Relaxed crystal structures

YbAs2O4Cl (Pnc2), relaxed in r2SCAN:
{"group": "Pnc2", "cell": {"a": 8.377, "b": 5.313, "c": 5.235}, "sites": [["Yb", "2a", 0, 0, 0], ["As", "4c", 0.2837, 0.5492, 0.0771], ["O", "4c", 0.1353, 0.3349, 0.1591], ["O", "4c", 0.1744, 0.7107, 0.8016], ["Cl", "2b", 0.5, 0, 0.0417]]}

YbP2O4Cl (Imma), relaxed in r2SCAN:
{"group": "Imma", "cell": {"a": 6.64, "b": 9.106, "c": 12.356}, "sites": [["Yb", "4a", 0, 0, 0], ["P", "8i", 0.1711, 0.25, 0.1706], ["O", "16j", 0.2165, 0.107, 0.1132], ["Cl", "4e", 0, 0.25, 0.8904]]}

YbSb2O4Cl (Pnc2), relaxed in r2SCAN:
{"group": "Pnc2", "cell": {"a": 8.844, "b": 5.406, "c": 5.428}, "sites": [["Yb", "2a", 0, 0, 0], ["Sb", "4c", 0.2825, 0.5298, 0.061], ["O", "4c", 0.1286, 0.3066, 0.1884], ["O", "4c", 0.1686, 0.7188, 0.792], ["Cl", "2b", 0.5, 0, 0.0332]]}
